Crystal record: BaSrScSbO6 (R3)

BaSrScSbO6 was derived from Ba2ScBiO6 (R-3; itself a constructed crystal) by replacing 50% of the Ba by Sr in an ordered pattern, then replacing Bi by Sb.

We optimised the atoms and lattice with plane-wave HSE06 in VASP, keeping the symmetry. We then ran G0W0@r2SCAN (VASP) on the result.

Computing times, on virtual CPUs of a shared Intel Xeon server
Method | k-points | One run
HSE06 (VASP) | 3×3×3 | 5.9 min on 12 CPUs
r2SCAN (VASP) | 6×6×6 | 5.6 min on 1 CPU
LAK (VASP) | 6×6×6 | 2.8 min on 4 CPUs
DD-r2SCANH (VASP) | 3×3×3 | 5.5 min on 8 CPUs
G0W0@r2SCAN (VASP) | 4×4×4 | 38 min on 16 CPUs
QSGW (VASP) | 2×2×2 | 44 min on 8 CPUs
G0W0+BSE (VASP) | 5×5×5 | 18 min on 16 CPUs
One run is the wall time to compute the 10-atom cell from scratch, at fixed geometry with those k-points, plus any analysis of its bands, orbitals and charges, which differs between methods. One run of DD-r2SCANH (VASP) leaves out the run for its permittivity. Semilocal runs correct the energies, forces and stresses of HSE06 (VASP) for a coarse k-mesh, and a single run's time leaves them out. The time of a method with +BSE in its name includes its semilocal bands and screening, but not the run whose gap it borrows.

The G0W0@r2SCAN gap is rough, as its basis and k-mesh aren't fully converged. Spin-orbit coupling is left out of the properties listed below, though the crystal holds Sb. The HSE06 k-mesh is coarse, which can put its gap about 0.05 eV off.

The crystal is trigonal (R3). Its primitive cell in JSON:
{"lattice_angstrom": [[2.8789, 1.6621, 4.694], [-2.8789, 1.6621, 4.694], [0.0, -3.3242, 4.694]], "species": ["O", "O", "O", "O", "O", "O", "Sc", "Sr", "Ba", "Sb"], "fractional": [[0.2425, 0.7265, 0.7877], [0.7574, 0.2625, 0.2238], [0.7877, 0.2425, 0.7265], [0.2238, 0.7574, 0.2625], [0.7265, 0.7877, 0.2425], [0.2625, 0.2238, 0.7574], [0.4999, 0.4999, 0.4999], [0.2497, 0.2497, 0.2497], [0.75, 0.75, 0.75], [0.9999, 0.9999, 0.9999]]}

At 0 K, PBEsol in the program VASP finds it unstable, with imaginary vibration at the zone centre (down to 27i cm⁻¹).

Band gap (eV): HSE06 gives 5.58, G0W0@r2SCAN gives 6.17
Formation energy (eV/atom): HSE06 gives −2.813
Volume per atom (Å³): HSE06 gives 13.48
Harmonic-mean electron mass (m_e): HSE06 gives 0.577

In HSE06 the valence edge is mainly O p. QSGW tends to overestimate gaps. The self-consistent QSGW in the program VASP gives a band gap of 7.14 eV. Local-orbital PBEsol in the program SIESTA disagrees on the band gap, giving 3.60 eV. PBEsol in the program VASP disagrees on the band gap, giving 3.66 eV. Excitons were added by the Bethe-Salpeter equation (G0W0+BSE, in VASP), on r2SCAN bands moved rigidly to the gap of G0W0@r2SCAN. In tests, such excitons' binding energies lay 10 to 90% above those of published calculations. The ions are held still. In a polar crystal their screening weakens the real binding, at times severalfold if it is well under 1 eV. The equation's k-mesh and limited bands can put its refractive index 5% off, or 10% near the absorption edge. Too narrow a borrowed gap puts the excitons too low by as much, and an index too high. In G0W0+BSE, the lowest direct exciton's binding energy is 0.60 eV and the mean refractive index at 589 nm is 1.99. The binding energy counts from the smallest direct gap, and that exciton is dark or weak.